Relaxed structures: Pnma SnS(100) on P63mc BeO(10-10)

2 cells of SnS(100) on 3 of BeO(10-10), with [001] along [0001]; the film is strained by +1.8% and −1.4% in the plane and +0.2% along its normal. The learned potential PET-MAD placed the film on the substrate, for up to three pairs of terminations. DFT then relaxed up to 6 Å on each side of the interface, with the rest of the substrate held and the rest of the film rigid, and the same atoms of each slab alone.

The interface (42 Be, 42 O, 16 S and 16 Sn atoms), relaxed in r2SCAN+rVV10:
116
Lattice="0 4.3662 0 -8.0661 0 0 0 0 50.4" pbc="T T F"
O -5.379 2.743 6.733
O -2.69 2.743 6.733
O -0.001 2.743 6.733
Be -5.379 4.226 6.956
Be -2.69 4.226 6.956
Be -0.002 4.226 6.956
O -6.724 0.538 7.433
O -4.035 0.538 7.433
O -1.346 0.538 7.433
Be -6.723 2.197 7.367
Be -4.034 2.197 7.367
Be -1.345 2.197 7.367
O -6.723 2.722 9.025
O -4.034 2.722 9.025
O -1.345 2.722 9.025
Be -6.722 4.351 9.056
Be -4.033 4.351 9.056
Be -1.344 4.351 9.056
O -5.377 0.537 9.784
O -2.689 0.537 9.784
O 0 0.537 9.784
Be -5.378 2.193 9.777
Be -2.689 2.193 9.777
Be -0.001 2.193 9.777
Be -5.377 0 11.338
Be -2.689 0 11.338
Be 0 0 11.338
O -5.377 2.716 11.338
O -2.689 2.716 11.338
O 0 2.716 11.338
O -6.722 0.533 12.114
O -4.033 0.533 12.114
O -1.344 0.533 12.114
Be -6.722 2.183 12.114
Be -4.033 2.183 12.114
Be -1.344 2.183 12.114
Be -6.722 0 13.667
Be -4.033 0 13.667
Be -1.344 0 13.667
O -6.722 2.716 13.667
O -4.033 2.716 13.667
O -1.344 2.716 13.667
O -5.377 0.533 14.443
O -2.689 0.533 14.443
O 0 0.533 14.443
Be -5.377 2.183 14.443
Be -2.689 2.183 14.443
Be 0 2.183 14.443
Be -5.377 0 15.995
Be -2.689 0 15.995
Be 0 0 15.995
O -5.377 2.716 15.995
O -2.689 2.716 15.995
O 0 2.716 15.995
O -6.722 0.533 16.771
O -4.033 0.533 16.771
O -1.344 0.533 16.771
Be -6.722 2.183 16.771
Be -4.033 2.183 16.771
Be -1.344 2.183 16.771
Be -6.722 0.014 18.335
Be -4.033 0.013 18.334
Be -1.344 0.013 18.335
O -6.721 2.722 18.332
O -4.032 2.721 18.331
O -1.345 2.721 18.332
O -8.065 0.544 19.085
O -5.378 0.543 19.084
O -2.689 0.539 19.08
Be -5.375 2.176 19.071
Be -2.689 2.172 19.076
Be -0.001 2.176 19.07
Be -5.371 0.028 20.728
Be -2.69 0.02 20.72
Be -0.005 0.03 20.731
O -5.375 2.735 20.693
O -2.689 2.725 20.697
O -0.001 2.738 20.692
Be -6.722 2.088 21.204
Be -4.036 2.067 21.234
Be -1.341 2.072 21.224
O -6.721 0.592 21.364
O -4.03 0.566 21.357
O -1.349 0.572 21.358
Sn -6.579 4.213 24.119
Sn -2.549 4.233 24.118
S -4.569 1.618 24.386
S -0.525 1.61 24.385
S -6.581 3.835 26.704
S -2.546 3.829 26.684
Sn -4.567 2.103 26.986
Sn -0.527 2.099 26.985
Sn -6.58 1.066 29.662
Sn -2.547 1.066 29.662
S -4.563 3.721 29.999
S -0.53 3.721 29.999
S -6.58 1.538 32.25
S -2.547 1.538 32.25
Sn -4.563 3.249 32.587
Sn -0.53 3.249 32.587
Sn -6.58 4.329 35.253
Sn -2.547 4.329 35.253
S -4.563 1.675 35.589
S -0.53 1.675 35.589
S -6.58 3.857 37.841
S -2.547 3.857 37.841
Sn -4.564 2.146 38.177
Sn -0.53 2.146 38.177
Sn -6.592 1.168 40.888
Sn -2.559 1.168 40.888
S -4.571 3.816 41.226
S -0.538 3.816 41.226
S -6.585 1.645 43.434
S -2.552 1.645 43.434
Sn -4.569 3.37 43.786
Sn -0.536 3.37 43.786

The strained slab of Pnma SnS(100) alone (16 S and 16 Sn atoms), relaxed in r2SCAN+rVV10:
32
Lattice="0 4.3662 0 -8.0661 0 0 0 0 33.6" pbc="T T F"
Sn -6.573 4.36 6.949
Sn -2.54 4.36 6.949
S -4.556 1.72 7.3
S -0.524 1.72 7.3
S -6.573 3.911 9.496
S -2.54 3.911 9.495
Sn -4.556 2.184 9.852
Sn -0.524 2.184 9.853
Sn -6.573 1.194 12.543
Sn -2.54 1.194 12.543
S -4.556 3.849 12.879
S -0.523 3.849 12.879
S -6.573 1.666 15.13
S -2.539 1.666 15.13
Sn -4.556 3.377 15.467
Sn -0.523 3.377 15.467
Sn -6.573 0.091 18.134
Sn -2.54 0.091 18.134
S -4.556 1.803 18.469
S -0.523 1.803 18.469
S -6.573 3.985 20.721
S -2.54 3.985 20.721
Sn -4.556 2.274 21.057
Sn -0.523 2.274 21.057
Sn -6.585 1.296 23.768
Sn -2.552 1.296 23.768
S -4.564 3.944 24.106
S -0.531 3.944 24.106
S -6.578 1.773 26.314
S -2.545 1.773 26.314
Sn -4.562 3.498 26.666
Sn -0.528 3.498 26.666
